Relaxed point defects in Y2Zr11C12 (P-3)

Each is one defect in a periodic cell, named by the atoms that it adds and removes. Nearby atoms may have rearranged, and its site needn't be the most stable one. Unless it was free, the lattice is the bulk crystal's, which may come from another functional.

One interstitial H atom (C36HY6Zr33), relaxed in r2SCAN with the lattice free:
76
Lattice="0 0 8.2463 6.0767 10.5251 8.2463 -12.1534 0 8.2463" pbc="T T T"
C 0.476 1.95 2.763
Zr -3.301 0.855 4.084
C -1.454 1.385 5.417
C 0.927 3.881 5.435
C 3.275 6.171 5.448
Zr -5.169 0.227 6.83
Y 0.491 1.952 6.781
Zr -2.821 2.689 6.826
Zr -0.485 5.071 6.915
C -3.378 0.854 8.227
C -6.542 1.632 8.241
C -0.947 3.351 8.199
C -4.222 4.038 8.241
C 1.389 5.674 8.186
C 3.646 8.024 8.199
Zr -4.636 2.114 9.511
Zr -8.001 2.954 9.511
Y -10.215 0.549 9.645
Y -1.447 1.399 9.645
Zr 0.921 3.786 9.601
Zr -2.385 4.589 9.596
Zr 3.293 6.16 9.596
Zr 0 7.013 9.587
Zr 2.335 9.425 9.601
C -5.168 0.248 10.978
C -8.326 1.137 10.991
C -2.9 2.741 10.991
C -0.45 5.142 10.979
C -3.71 5.92 10.978
C 1.847 7.559 10.979
C -1.395 8.339 10.979
C 4.148 9.957 11.009
Zr -9.759 2.427 12.33
Zr -0.907 3.285 12.342
Zr 1.453 5.614 12.255
Zr -1.938 6.455 12.255
Zr -5.169 7.233 12.33
Zr 3.683 8.092 12.342
Zr 0.486 8.972 12.255
Zr -6.562 1.547 12.418
Zr -4.138 4.063 12.418
Zr -7.529 4.905 12.418
C -10.224 0.562 13.663
C -4.68 2.179 13.694
C -7.922 2.959 13.694
C -2.366 4.599 13.695
C -5.626 5.377 13.694
C -3.175 7.777 13.681
C 2.25 9.382 13.681
C -0.908 10.271 13.695
Y -4.628 9.12 15.027
Y 4.139 9.969 15.027
Zr -8.411 1.094 15.072
Zr -6.076 3.505 15.085
Zr -9.368 4.359 15.077
Zr -3.691 5.929 15.077
Zr -6.997 6.732 15.072
Zr 1.925 7.565 15.161
Zr -1.439 8.405 15.161
C -1.854 6.48 16.432
C 0.466 8.886 16.432
C -2.698 9.665 16.445
C -9.721 2.494 16.474
C -7.465 4.845 16.487
C -5.129 7.167 16.474
Zr -5.591 5.448 17.758
Zr -3.255 7.83 17.847
Zr -0.906 10.291 17.842
Y -6.567 8.567 17.892
C -9.351 4.347 19.224
C -7.003 6.637 19.238
C -4.622 9.134 19.256
Zr -2.775 9.663 20.589
Zr -6.076 10.522 20.583
C -6.551 8.569 21.909
H -6.076 10.522 24.706
